Relaxed surfaces of Fe4CuNi3 (I4/mmm)

Miller indices refer to the conventional cell with roughly a = 5.0 Å, c = 7.1 Å. A slab's termination, or an adsorbate's site, needn't be the most stable one. Unless it was free, the lattice is the bulk crystal's, which may come from another functional.

A (101) slab (3 Cu, 12 Fe and 9 Ni atoms, net moment 40.9 μB), relaxed in r2SCAN with the first 8 atoms held:
24
Lattice="5.0069 0 0 2.5035 4.3909 0 0 0 24.4235" pbc="T T F"
Fe 1.252 0.877 11.183
Fe 3.755 0.877 11.183
Ni 2.503 3.073 11.183
Cu 5.007 3.073 11.183
Ni 2.503 1.645 13.24
Ni 5.007 1.645 13.24
Fe 3.755 3.841 13.24
Fe 6.259 3.841 13.24
Cu 2.503 1.567 7.036
Ni 5.007 1.578 7.129
Fe 3.751 3.779 7.14
Fe 6.263 3.779 7.14
Ni 2.503 0.091 9.136
Ni 5.007 0.097 9.145
Fe 3.749 2.285 9.121
Fe 6.265 2.285 9.121
Ni 2.503 0.238 15.311
Cu 5.007 0.232 15.288
Fe 3.758 2.418 15.287
Fe 6.255 2.418 15.287
Ni 2.503 3.12 17.276
Ni 5.007 3.119 17.285
Fe 1.259 0.92 17.354
Fe 3.748 0.92 17.354

A (110) slab (3 Cu, 12 Fe and 9 Ni atoms, net moment 41.5 μB), relaxed in r2SCAN with the first 8 atoms held:
24
Lattice="5.0545 0 0 0.0946 5.0536 0 0 0 22.9911" pbc="T T F"
Cu 0 0 10.61
Fe 2.527 0 10.61
Fe 0.047 2.527 10.61
Ni 2.575 2.527 10.61
Fe 1.287 1.263 12.381
Ni 3.815 1.263 12.381
Ni 1.335 3.79 12.381
Fe 3.862 3.79 12.381
Fe 2.527 0 7.113
Fe 0.047 2.527 7.113
Cu 2.575 2.527 7.084
Ni 0 0 7.193
Fe 1.295 1.271 8.837
Ni 3.809 1.27 8.845
Ni 1.341 3.784 8.845
Fe 3.854 3.783 8.837
Cu 2.575 2.527 14.127
Ni 0 0 14.161
Fe 2.527 0 14.164
Fe 0.047 2.527 14.164
Ni 3.745 1.334 15.837
Ni 1.404 3.72 15.837
Fe 1.162 1.141 15.958
Fe 3.987 3.913 15.958

A (001) slab (3 Cu, 12 Fe and 9 Ni atoms, net moment 41.2 μB), relaxed in r2SCAN with the first 8 atoms held:
24
Lattice="5.0069 0 0 0 5.0069 0 0 0 23.1584" pbc="T T F"
Ni 0 0 10.677
Ni 2.503 0 10.677
Ni 0 2.503 10.677
Cu 2.503 2.503 10.677
Fe 1.252 1.252 12.481
Fe 3.755 1.252 12.481
Fe 1.252 3.755 12.481
Fe 3.755 3.755 12.481
Cu 0 0 7.051
Ni 2.503 0 7.177
Ni 0 2.503 7.177
Ni 2.503 2.503 7.194
Fe 1.247 1.247 8.87
Fe 3.76 1.247 8.87
Fe 1.247 3.76 8.87
Fe 3.76 3.76 8.87
Cu 0 0 14.292
Ni 2.503 0 14.29
Ni 0 2.503 14.29
Ni 2.503 2.503 14.271
Fe 1.27 1.27 16.066
Fe 3.737 1.27 16.066
Fe 1.27 3.737 16.066
Fe 3.737 3.737 16.066

A (112) slab (5 Cu, 20 Fe and 15 Ni atoms, net moment 69.8 μB), relaxed in r2SCAN with the first 16 atoms held:
40
Lattice="5.0545 0 0 0 7.0809 0 0 0 25.5105" pbc="T T F"
Ni 2.385 0 10.86
Fe 4.913 0 10.86
Cu 2.385 3.54 10.86
Fe 4.913 3.54 10.86
Fe 1.098 1.77 12.124
Ni 3.625 1.77 12.124
Fe 1.098 5.311 12.124
Ni 3.625 5.311 12.124
Fe 2.338 0 13.387
Cu 4.865 0 13.387
Fe 2.338 3.54 13.387
Ni 4.865 3.54 13.387
Ni 1.051 1.77 14.65
Fe 3.578 1.77 14.65
Ni 1.051 5.311 14.65
Fe 3.578 5.311 14.65
Fe 1.136 1.842 7.146
Fe 1.136 5.239 7.146
Ni 3.646 1.779 7.228
Ni 3.646 5.302 7.228
Fe 2.406 0 8.301
Cu 4.967 0 8.257
Fe 2.441 3.54 8.335
Ni 4.967 3.54 8.317
Ni 1.145 1.769 9.587
Fe 3.67 1.755 9.62
Ni 1.145 5.311 9.587
Fe 3.67 5.325 9.62
Ni 2.291 0 15.91
Fe 4.804 0 15.918
Cu 2.288 3.54 15.914
Fe 4.822 3.54 15.877
Fe 1.006 1.763 17.183
Ni 3.519 1.791 17.223
Fe 1.006 5.318 17.183
Ni 3.519 5.29 17.223
Fe 2.318 0 18.3
Ni 4.874 3.54 18.274
Cu 4.817 0 18.397
Fe 2.347 3.54 18.424
